Relaxed structures: Pnma Ca2GeO4(101) on P63/mmc MoTe2(0001)

1 cell of Ca2GeO4(101) on 8 of MoTe2(0001), with [010] along [11-20]; the film is strained by +4.8% and −1.8% in the plane and −1.0% along its normal. The learned potential PET-MAD placed the film on the substrate, for up to three pairs of terminations. DFT then relaxed up to 6 Å on each side of the interface, with the rest of the substrate held and the rest of the film rigid, and the same atoms of each slab alone.

The strained slab of Pnma Ca2GeO4(101) alone (32 Ca, 16 Ge and 64 O atoms), relaxed in r2SCAN+rVV10:
112
Lattice="7.0916 0 0 0 12.2831 0 0 0 32" pbc="T T F"
Ca 5.33 7.118 6.854
Ca 5.026 1.06 6.955
O 5.306 3.205 7.233
O 1.204 3.475 7.226
O 6.815 8.53 7.271
O 3.53 8.157 7.612
Ca 3.185 4.142 8.014
O 6.789 1.115 8.131
Ge 6.905 2.902 8.058
O 3.45 0.25 8.221
Ca 3.311 10.226 8.479
O 4.782 6 8.67
Ge 6.877 9.252 8.829
O 2.008 5.929 8.927
Ge 3.337 7.034 8.992
O 1.196 10.251 9.221
O 5.487 10.303 9.201
Ge 3.33 1.06 9.771
O 3.313 2.837 9.769
O 6.861 3.469 9.752
Ca 6.964 5.854 9.904
Ca 6.894 12.115 10.003
O 6.864 8.114 10.208
O 3.36 7.981 10.481
O 1.904 0.698 10.747
O 4.749 0.725 10.783
Ca 1.531 3.046 11.282
Ca 5.114 3.056 11.271
Ca 1.522 9.192 11.339
Ca 5.14 9.215 11.34
O 1.211 5.374 11.886
O 5.452 5.384 11.861
O 6.881 10.631 11.974
O 3.323 10.279 12.393
Ca 3.324 6.336 12.55
Ca 3.322 0.253 12.671
O 3.323 2.662 12.811
O 6.868 3.208 12.837
Ge 6.869 4.988 12.852
O 1.888 8.159 13.422
O 4.756 8.158 13.422
Ge 6.868 11.433 13.52
Ge 3.322 9.141 13.771
O 1.21 0.134 13.87
O 5.436 0.137 13.867
Ge 3.322 3.303 14.438
O 3.324 5.083 14.451
O 6.867 5.627 14.48
Ca 6.868 8.041 14.618
Ca 6.868 1.958 14.74
O 6.867 10.297 14.899
O 3.323 9.924 15.334
O 1.897 2.927 15.43
O 4.745 2.924 15.431
Ca 1.55 5.227 15.997
Ca 5.096 5.223 15.999
Ca 1.55 11.366 15.998
Ca 5.095 11.367 15.998
O 1.202 7.519 16.568
O 5.446 7.521 16.568
O 6.869 0.521 16.665
O 3.323 0.151 17.1
Ca 3.324 8.491 17.257
Ca 3.322 2.407 17.378
O 3.323 4.817 17.518
O 6.868 5.363 17.545
Ge 6.869 7.143 17.559
O 1.888 10.313 18.13
O 4.756 10.313 18.13
Ge 6.868 1.305 18.228
Ge 3.322 11.296 18.478
O 1.21 2.289 18.577
O 5.436 2.292 18.575
Ge 3.322 5.457 19.146
O 3.324 7.238 19.159
O 6.867 7.782 19.187
Ca 6.868 10.195 19.326
Ca 6.868 4.113 19.447
O 6.867 0.169 19.606
O 3.335 12.099 20.024
O 1.906 5.066 20.14
O 4.752 5.071 20.117
Ca 1.592 1.236 20.658
Ca 5.066 1.265 20.659
Ca 1.572 7.396 20.723
Ca 5.079 7.396 20.721
O 1.202 9.727 21.215
O 5.453 9.746 21.254
O 6.904 2.502 21.5
O 3.315 2.33 21.793
Ca 3.346 10.616 21.987
Ca 3.41 4.596 22.098
O 6.867 7.613 22.23
Ge 6.879 9.389 22.228
O 3.311 6.975 22.256
O 1.932 0.143 22.798
O 4.739 0.198 22.773
Ge 6.882 3.428 23.001
O 5.553 4.531 23.085
Ge 3.328 1.191 23.171
O 1.234 4.459 23.34
Ca 6.851 0.215 23.537
O 6.993 10.192 23.786
Ge 3.365 7.551 23.949
O 3.244 9.34 23.86
Ca 6.75 6.318 23.991
O 7.068 2.292 24.369
O 3.264 1.916 24.725
O 4.768 6.994 24.765
O 1.766 7.251 24.781
Ca 1.495 9.403 25.057
Ca 1.776 3.322 25.155
